Relaxed structures from a DFT study of interstitial Ti at the 90° Shockley partial in Si (Fd-3m)

They can include metastable forms and reference structures, such as a clean host or a free molecule. Learned potentials proposed many of the starting structures, and made any amorphous part.

The defect in the dipole's cell (Si576Ti, charge +2, net moment 2 μB), relaxed in r2SCAN:
577
Lattice="18.8602 -18.9094 0.0129 21.0645 18.9094 -0.0214 0 0 15.3992" pbc="T T T"
Si 19.646 -16.152 0.016
Si 21.833 -15.352 0.017
Si 15.078 -12.997 0.013
Si 21.742 -12.995 0.012
Si 17.299 -12.206 0.015
Si 23.927 -12.168 0.011
Si 10.555 -9.86 0.016
Si 17.264 -9.841 0.012
Si 23.901 -9.827 0.008
Si 19.49 -9.061 0.011
Si 19.515 -6.702 0.012
Si 26.131 -6.71 0.003
Si 8.264 -5.882 0.009
Si 15.072 -5.9 0.005
Si 21.744 -5.919 0.009
Si 28.344 -5.95 0.024
Si 21.838 -3.561 0.015
Si 28.399 -3.606 0.035
Si 15.165 -3.535 0.004
Si 3.684 -2.758 0.018
Si 17.439 -2.763 0.008
Si 17.724 -0.413 0.017
Si 1.086 0.394 0.027
Si 19.96 0.407 0.021
Si 34.029 2.704 0.012
Si 7.343 2.788 0
Si 20.247 2.754 0.007
Si 13.745 2.893 0.016
Si 29.373 3.442 0.036
Si 36.236 3.548 0.002
Si 15.953 3.606 0.007
Si 22.497 3.554 0.032
Si 29.375 5.839 0.025
Si 16.016 5.941 0.009
Si 22.61 5.914 0.004
Si 31.624 6.649 -0.003
Si 18.225 6.713 0.004
Si 24.852 6.692 0.03
Si 11.648 9.057 -0.01
Si 18.249 9.058 0.004
Si 24.895 9.06 0.005
Si 13.852 9.822 0.024
Si 27.134 9.833 0.016
Si 20.457 9.851 -0.001
Si 20.425 12.206 -0.005
Si 27.107 12.209 0
Si 16.025 12.938 -0.013
Si 22.634 12.995 -0.006
Si 22.541 15.354 -0.009
Si 18.111 16.132 -0.013
Si 3.352 -0.4 0.079
Si 7.633 0.425 0.07
Si 13.832 12.155 0.056
Si 30.606 -2.862 0.154
Si 13.351 0.611 0.263
Si 31.147 -0.62 0.653
Si 11.137 0.614 1.254
Si 33.35 -0.608 1.657
Si 11.721 -3.426 1.805
Si 10.581 2.866 1.759
Si 16.332 -16.148 1.94
Si 18.532 -15.347 1.942
Si 18.428 -12.992 1.937
Si 25.027 -12.964 1.922
Si 13.906 -12.255 1.936
Si 20.635 -12.203 1.936
Si 13.897 -9.863 1.929
Si 20.6 -9.848 1.933
Si 27.19 -9.826 1.907
Si 16.137 -9.066 1.939
Si 22.808 -9.051 1.934
Si 29.409 -9.105 1.926
Si 9.438 -9.039 1.942
Si 29.408 -6.786 1.935
Si 16.167 -6.69 1.941
Si 22.833 -6.701 1.934
Si 9.438 -6.635 1.929
Si 18.414 -5.915 1.938
Si 25.047 -5.92 1.924
Si 11.691 -5.824 1.869
Si 18.513 -3.551 1.943
Si 25.132 -3.566 1.931
Si 4.837 -3.534 1.947
Si 33.756 -2.899 1.926
Si 20.764 -2.761 1.936
Si 14.057 -2.704 1.909
Si 21.034 -0.41 1.924
Si 23.3 0.397 1.884
Si 37.715 0.401 1.911
Si 23.624 2.741 1.927
Si 4.079 2.757 1.932
Si 16.964 2.755 1.937
Si 32.749 3.39 1.927
Si 25.912 3.493 1.925
Si 6.23 3.604 1.904
Si 19.189 3.55 1.94
Si 12.715 3.728 1.921
Si 32.73 5.804 1.92
Si 19.295 5.904 1.93
Si 25.998 5.872 1.926
Si 12.738 6.034 1.93
Si 14.951 6.738 1.935
Si 21.518 6.701 1.934
Si 8.345 6.762 1.862
Si 28.273 9.034 1.938
Si 14.957 9.065 1.945
Si 21.557 9.061 1.926
Si 17.155 9.847 1.929
Si 23.781 9.851 1.929
Si 17.122 12.19 1.926
Si 23.759 12.215 1.923
Si 19.313 12.987 1.921
Si 25.983 13.01 1.926
Si 19.216 15.337 1.913
Si 21.401 16.141 1.914
Si 21.086 18.5 1.923
Si 31.598 -6.018 2.019
Si 27.356 -2.824 1.96
Si 7.061 -2.707 1.955
Si 27.649 -0.473 1.973
Si 14.527 -0.376 2.01
Si 4.483 0.411 1.999
Si 16.743 0.402 1.967
Si 30.4 2.651 2.034
Si 28.259 6.634 1.962
Si 31.584 -3.694 2.087
Si 6.796 -0.341 2.106
Si 29.845 0.34 2.326
Si 11.236 -0.344 3.462
Si 34.26 0.336 3.673
Si 9.471 3.68 3.695
Si 26.091 -9.076 3.838
Si 12.782 -9.032 3.846
Si 12.795 -6.633 3.824
Si 10.662 -2.65 3.753
Si 24.29 -0.416 3.832
Si 36.573 -0.419 3.78
Si 1.107 0.402 3.844
Si 26.497 0.382 3.797
Si 33.996 2.702 3.826
Si 13.687 2.781 3.827
Si 36.219 3.532 3.833
Si 22.631 5.906 3.848
Si 9.453 6.005 3.764
Si 24.877 6.685 3.846
Si 18.239 9.039 3.85
Si 24.916 9.062 3.844
Si 20.417 12.194 3.847
Si 27.15 12.254 3.845
Si 22.623 12.985 3.846
Si 22.523 15.341 3.839
Si 18.114 16.144 3.836
Si 19.652 -16.149 3.867
Si 21.838 -15.346 3.869
Si 15.071 -13.012 3.857
Si 21.738 -12.996 3.861
Si 17.294 -12.217 3.86
Si 23.93 -12.2 3.857
Si 10.553 -9.869 3.862
Si 17.266 -9.852 3.858
Si 23.892 -9.857 3.855
Si 19.491 -9.067 3.858
Si 19.521 -6.707 3.857
Si 26.094 -6.748 3.85
Si 28.311 -6.055 3.855
Si 15.056 -5.873 3.864
Si 21.745 -5.914 3.856
Si 8.326 -5.803 3.863
Si 28.339 -3.749 3.871
Si 21.845 -3.559 3.855
Si 34.823 -3.614 3.878
Si 15.126 -3.496 3.87
Si 8.313 -3.389 3.853
Si 3.659 -2.768 3.863
Si 24.07 -2.768 3.851
Si 17.419 -2.747 3.868
Si 3.339 -0.408 3.868
Si 17.72 -0.398 3.924
Si 13.432 0.424 3.903
Si 19.989 0.397 3.88
Si 20.272 2.746 3.856
Si 26.999 2.703 3.879
Si 7.298 2.89 3.855
Si 22.522 3.544 3.85
Si 15.903 3.554 3.859
Si 29.365 5.825 3.916
Si 15.994 5.905 3.859
Si 31.617 6.637 3.853
Si 18.208 6.689 3.854
Si 11.645 6.768 3.852
Si 11.643 9.087 3.859
Si 13.859 9.813 3.877
Si 20.447 9.838 3.852
Si 27.154 9.862 3.854
Si 13.847 12.135 3.909
Si 16.024 12.954 3.86
Si 30.471 -2.879 4.02
Si 29.335 3.427 3.979
Si 7.707 0.6 4.122
Si 29.923 -0.627 4.53
Si 9.91 0.605 5.123
Si 27.704 -0.627 5.512
Si 10.448 2.849 5.627
Si 11.712 -3.436 5.738
Si 33.426 -0.434 5.707
Si 37.701 0.394 5.701
Si 8.359 6.745 5.713
Si 21.107 18.508 5.74
Si 16.306 -16.157 5.784
Si 18.514 -15.359 5.79
Si 18.418 -13.001 5.788
Si 25.026 -12.948 5.795
Si 13.948 -12.206 5.781
Si 20.626 -12.212 5.787
Si 20.59 -9.858 5.785
Si 13.92 -9.831 5.769
Si 27.196 -9.831 5.759
Si 16.155 -9.051 5.78
Si 22.797 -9.067 5.779
Si 29.403 -9.074 5.794
Si 9.435 -9.045 5.787
Si 29.403 -6.753 5.802
Si 16.182 -6.684 5.777
Si 22.817 -6.721 5.782
Si 9.438 -6.645 5.784
Si 25.027 -5.952 5.776
Si 31.606 -6.007 5.841
Si 18.426 -5.911 5.781
Si 11.685 -5.832 5.762
Si 4.822 -3.552 5.778
Si 18.53 -3.553 5.779
Si 25.09 -3.618 5.778
Si 27.298 -2.906 5.767
Si 20.779 -2.757 5.78
Si 33.71 -2.796 5.781
Si 7.031 -2.71 5.769
Si 14.019 -2.697 5.818
Si 21.062 -0.408 5.792
Si 4.322 0.405 5.82
Si 16.59 0.406 5.848
Si 23.297 0.405 5.775
Si 16.956 2.747 5.785
Si 4.083 2.769 5.781
Si 23.605 2.752 5.779
Si 19.19 3.54 5.777
Si 25.875 3.533 5.777
Si 32.87 3.511 5.782
Si 6.24 3.626 5.799
Si 12.66 3.582 5.754
Si 12.705 5.926 5.762
Si 19.297 5.898 5.777
Si 25.98 5.898 5.778
Si 32.792 5.883 5.772
Si 14.916 6.694 5.784
Si 21.524 6.689 5.773
Si 28.234 6.669 5.807
Si 14.94 9.033 5.798
Si 21.559 9.049 5.773
Si 28.264 9.054 5.785
Si 17.146 9.816 5.775
Si 23.784 9.833 5.771
Si 17.125 12.157 5.771
Si 23.755 12.199 5.767
Si 19.309 12.986 5.77
Si 25.975 12.993 5.768
Si 19.22 15.343 5.763
Si 21.408 16.146 5.764
Si 31.586 -3.684 5.893
Si 6.53 -0.376 5.882
Si 14.267 -0.337 5.948
Si 30.648 2.68 5.884
Si 31.244 0.374 6.166
Si 9.816 -0.375 7.308
Si 26.77 0.338 7.505
Si 10.411 -2.682 7.595
Si 24.456 -0.421 7.634
Si 34.525 0.371 7.596
Si 9.467 3.673 7.586
Si 9.444 5.996 7.64
Si 19.646 -16.152 7.715
Si 21.834 -15.351 7.717
Si 15.078 -12.997 7.711
Si 21.742 -12.995 7.712
Si 17.299 -12.204 7.714
Si 23.927 -12.166 7.711
Si 10.555 -9.862 7.714
Si 17.266 -9.84 7.711
Si 23.901 -9.825 7.707
Si 12.791 -9.052 7.695
Si 19.491 -9.057 7.71
Si 26.108 -9.043 7.686
Si 12.817 -6.667 7.673
Si 19.52 -6.697 7.71
Si 26.129 -6.703 7.701
Si 8.263 -5.883 7.708
Si 15.073 -5.899 7.704
Si 21.748 -5.91 7.707
Si 28.343 -5.946 7.721
Si 21.851 -3.551 7.706
Si 28.393 -3.602 7.722
Si 34.814 -3.636 7.681
Si 8.188 -3.51 7.697
Si 15.168 -3.533 7.703
Si 3.684 -2.758 7.717
Si 17.442 -2.76 7.704
Si 24.084 -2.76 7.698
Si 17.742 -0.411 7.715
Si 36.733 -0.413 7.66
Si 1.087 0.395 7.727
Si 19.981 0.397 7.695
Si 20.262 2.746 7.705
Si 27.04 2.695 7.655
Si 34.026 2.705 7.708
Si 7.343 2.788 7.7
Si 13.746 2.892 7.715
Si 29.345 3.44 7.737
Si 22.51 3.546 7.7
Si 36.235 3.549 7.701
Si 15.954 3.605 7.705
Si 29.372 5.836 7.716
Si 16.017 5.94 7.708
Si 22.621 5.904 7.703
Si 31.619 6.647 7.695
Si 11.648 6.736 7.682
Si 18.226 6.712 7.7
Si 24.864 6.68 7.703
Si 24.898 9.048 7.702
Si 11.647 9.058 7.69
Si 18.25 9.057 7.703
Si 13.852 9.822 7.723
Si 20.458 9.849 7.696
Si 27.133 9.831 7.711
Si 20.426 12.205 7.694
Si 27.107 12.206 7.699
Si 16.025 12.939 7.686
Si 22.634 12.995 7.692
Si 22.541 15.354 7.69
Si 18.11 16.132 7.686
Si 3.352 -0.4 7.778
Si 7.632 0.426 7.77
Si 13.832 12.154 7.755
Si 30.603 -2.859 7.852
Si 13.35 0.611 7.961
Si 31.154 -0.616 8.342
Si 11.137 0.614 8.953
Si 33.352 -0.608 9.357
Si 11.721 -3.426 9.504
Si 27.679 -0.476 9.493
Si 10.581 2.866 9.458
Si 16.332 -16.148 9.638
Si 18.532 -15.347 9.641
Si 18.428 -12.991 9.636
Si 25.027 -12.963 9.621
Si 13.907 -12.253 9.635
Si 20.635 -12.202 9.635
Si 13.898 -9.862 9.627
Si 20.6 -9.847 9.631
Si 27.19 -9.824 9.606
Si 16.138 -9.065 9.637
Si 29.408 -9.102 9.626
Si 9.438 -9.039 9.64
Si 22.809 -9.05 9.633
Si 29.406 -6.782 9.632
Si 16.168 -6.689 9.639
Si 22.834 -6.7 9.631
Si 9.439 -6.635 9.628
Si 18.416 -5.913 9.636
Si 25.049 -5.916 9.628
Si 11.691 -5.824 9.567
Si 18.517 -3.55 9.638
Si 25.134 -3.561 9.626
Si 4.837 -3.534 9.646
Si 33.756 -2.898 9.625
Si 20.769 -2.76 9.627
Si 14.058 -2.704 9.606
Si 21.053 -0.411 9.611
Si 23.328 0.395 9.558
Si 37.716 0.402 9.61
Si 23.628 2.741 9.61
Si 4.079 2.758 9.632
Si 16.965 2.755 9.636
Si 32.751 3.393 9.626
Si 25.916 3.493 9.597
Si 6.23 3.604 9.603
Si 19.189 3.55 9.626
Si 12.715 3.728 9.62
Si 32.731 5.806 9.616
Si 19.295 5.904 9.627
Si 26.001 5.873 9.615
Si 12.737 6.035 9.63
Si 14.951 6.738 9.633
Si 21.519 6.7 9.622
Si 8.345 6.763 9.561
Si 28.273 9.035 9.634
Si 14.957 9.065 9.644
Si 21.557 9.06 9.625
Si 17.155 9.847 9.627
Si 23.781 9.85 9.62
Si 17.122 12.19 9.625
Si 23.759 12.215 9.621
Si 19.313 12.988 9.62
Si 25.983 13.009 9.623
Si 19.216 15.338 9.611
Si 21.401 16.142 9.613
Si 21.087 18.5 9.623
Si 31.598 -6.018 9.718
Si 27.36 -2.822 9.655
Si 7.061 -2.707 9.654
Si 14.527 -0.376 9.708
Si 4.483 0.411 9.698
Si 16.743 0.402 9.655
Si 30.4 2.66 9.721
Si 28.261 6.635 9.654
Si 31.585 -3.694 9.78
Si 6.796 -0.341 9.805
Si 29.841 0.353 10.001
Si 11.235 -0.343 11.161
Si 26.592 0.323 11.365
Si 34.262 0.336 11.373
Si 9.471 3.68 11.393
Si 26.093 -9.077 11.538
Si 12.784 -9.03 11.545
Si 26.097 -6.749 11.549
Si 12.795 -6.631 11.522
Si 21.84 -3.566 11.548
Si 10.662 -2.65 11.452
Si 24.278 -0.432 11.524
Si 36.574 -0.419 11.48
Si 1.107 0.402 11.543
Si 19.978 0.405 11.544
Si 27.036 2.737 11.546
Si 33.999 2.702 11.523
Si 13.686 2.781 11.526
Si 22.512 3.548 11.518
Si 36.221 3.532 11.532
Si 22.623 5.915 11.546
Si 9.453 6.005 11.463
Si 18.206 6.691 11.55
Si 24.866 6.696 11.519
Si 18.239 9.04 11.549
Si 24.913 9.074 11.54
Si 20.446 9.84 11.549
Si 27.156 9.864 11.55
Si 20.417 12.195 11.546
Si 27.15 12.256 11.544
Si 22.623 12.985 11.544
Si 22.523 15.341 11.538
Si 18.114 16.144 11.535
Si 19.652 -16.149 11.566
Si 21.838 -15.345 11.568
Si 15.071 -13.012 11.555
Si 21.738 -12.996 11.561
Si 17.295 -12.217 11.559
Si 23.93 -12.2 11.556
Si 10.555 -9.864 11.56
Si 17.265 -9.853 11.557
Si 23.893 -9.857 11.554
Si 19.491 -9.068 11.557
Si 19.519 -6.709 11.555
Si 28.313 -6.052 11.555
Si 15.057 -5.873 11.562
Si 21.745 -5.92 11.556
Si 8.327 -5.802 11.561
Si 28.343 -3.744 11.565
Si 34.824 -3.614 11.576
Si 15.125 -3.497 11.568
Si 8.313 -3.388 11.552
Si 3.659 -2.768 11.562
Si 24.07 -2.784 11.563
Si 17.419 -2.749 11.562
Si 3.339 -0.408 11.568
Si 17.709 -0.4 11.617
Si 13.432 0.424 11.6
Si 20.26 2.753 11.553
Si 7.298 2.89 11.555
Si 15.901 3.555 11.555
Si 29.372 5.837 11.609
Si 15.993 5.906 11.558
Si 31.625 6.642 11.552
Si 11.645 6.769 11.551
Si 11.642 9.088 11.557
Si 13.859 9.813 11.576
Si 13.847 12.135 11.608
Si 16.024 12.953 11.559
Si 30.477 -2.88 11.716
Si 29.366 3.44 11.685
Si 7.707 0.6 11.821
Si 29.947 -0.617 12.194
Si 9.91 0.605 12.823
Si 27.763 -0.658 13.23
Si 10.448 2.849 13.327
Si 11.711 -3.435 13.437
Si 33.427 -0.436 13.407
Si 37.702 0.393 13.401
Ti 25.611 1.14 13.435
Si 8.36 6.743 13.413
Si 21.108 18.508 13.44
Si 16.307 -16.157 13.483
Si 18.514 -15.359 13.49
Si 18.418 -13.001 13.488
Si 25.026 -12.949 13.495
Si 13.95 -12.207 13.481
Si 20.627 -12.213 13.487
Si 20.589 -9.858 13.485
Si 13.919 -9.832 13.468
Si 27.198 -9.834 13.459
Si 16.154 -9.054 13.48
Si 22.798 -9.07 13.479
Si 29.403 -9.073 13.493
Si 9.44 -9.043 13.487
Si 29.404 -6.752 13.502
Si 16.177 -6.688 13.477
Si 22.817 -6.724 13.482
Si 9.437 -6.642 13.484
Si 25.03 -5.962 13.477
Si 31.606 -6.006 13.54
Si 18.423 -5.92 13.48
Si 11.686 -5.832 13.461
Si 4.822 -3.551 13.478
Si 18.513 -3.562 13.479
Si 25.095 -3.628 13.481
Si 27.306 -2.925 13.476
Si 20.769 -2.79 13.479
Si 33.713 -2.798 13.48
Si 7.031 -2.71 13.469
Si 14.019 -2.697 13.517
Si 20.956 -0.435 13.489
Si 4.322 0.405 13.52
Si 16.586 0.408 13.544
Si 23.183 0.362 13.483
Si 16.951 2.749 13.483
Si 4.083 2.769 13.481
Si 23.542 2.781 13.48
Si 19.183 3.546 13.475
Si 32.881 3.511 13.482
Si 6.24 3.626 13.499
Si 12.66 3.582 13.453
Si 25.939 3.638 13.478
Si 12.705 5.926 13.461
Si 19.291 5.903 13.476
Si 32.794 5.883 13.472
Si 25.97 5.989 13.48
Si 14.916 6.694 13.483
Si 21.518 6.694 13.472
Si 28.256 6.679 13.509
Si 14.94 9.034 13.498
Si 21.556 9.055 13.472
Si 28.264 9.065 13.485
Si 17.146 9.816 13.475
Si 23.782 9.836 13.47
Si 17.125 12.157 13.471
Si 23.754 12.202 13.466
Si 19.309 12.987 13.469
Si 25.976 12.994 13.468
Si 19.22 15.343 13.463
Si 21.408 16.145 13.464
Si 31.588 -3.683 13.594
Si 6.53 -0.376 13.581
Si 14.264 -0.336 13.646
Si 30.663 2.674 13.585
Si 31.242 0.366 13.868
Si 9.817 -0.375 15.008
Si 10.411 -2.682 15.295
Si 26.894 0.277 15.322
Si 34.524 0.37 15.297
Si 9.468 3.673 15.286
Si 9.445 5.995 15.34
Si 12.792 -9.052 15.396
Si 26.109 -9.048 15.385
Si 12.816 -6.668 15.373
Si 34.815 -3.636 15.382
Si 8.188 -3.51 15.397
Si 24.074 -2.781 15.392
Si 24.405 -0.441 15.37
Si 36.733 -0.414 15.359
Si 27.065 2.719 15.389
Si 11.649 6.736 15.382
